Relaxed crystal structures

OsSbTe (P21/c), relaxed in r2SCAN:
{"group": "P2_1/c", "cell": {"a": 6.663, "b": 6.564, "c": 6.734, "beta": 113.64}, "sites": [["Os", "4e", 0.2762, -0.0009, 0.2949], ["Te", "4e", 0.3466, 0.3655, 0.182], ["Sb", "4e", 0.1402, 0.6391, 0.3846]]}

ZnSbAs (Pna21), relaxed in r2SCAN:
{"group": "Pna2_1", "cell": {"a": 10.023, "b": 5.699, "c": 5.668}, "sites": [["Zn", "4a", 0.1565, 0.1074, 0.27], ["As", "4a", 0.1491, 0.416, 0.5857], ["Sb", "4a", -0.0023, 0.2413, 0.9264]]}

BeSbAs (Pna21), relaxed in r2SCAN:
{"group": "Pna2_1", "cell": {"a": 9.374, "b": 5.393, "c": 5.42}, "sites": [["Be", "4a", 0.1549, 0.0997, 0.272], ["As", "4a", 0.1624, 0.4044, 0.5781], ["Sb", "4a", -0.0004, 0.2282, 0.9365]]}

LiBeSb (P63mc), relaxed in r2SCAN:
{"group": "P6_3mc", "cell": {"a": 4.163, "c": 6.768}, "sites": [["Li", "2a", 0, 0, 0.22], ["Be", "2b", "1/3", "2/3", 0.3685], ["Sb", "2b", "1/3", "2/3", -0.015]]}

AlSbTe (Pnma), relaxed in r2SCAN:
{"group": "Pnma", "cell": {"a": 16.395, "b": 4.151, "c": 5.668}, "sites": [["Al", "4c", 0.1727, 0.25, 0.3767], ["Sb", "4c", 0.0363, 0.25, 0.6416], ["Te", "4c", 0.1796, 0.75, 0.0776]]}
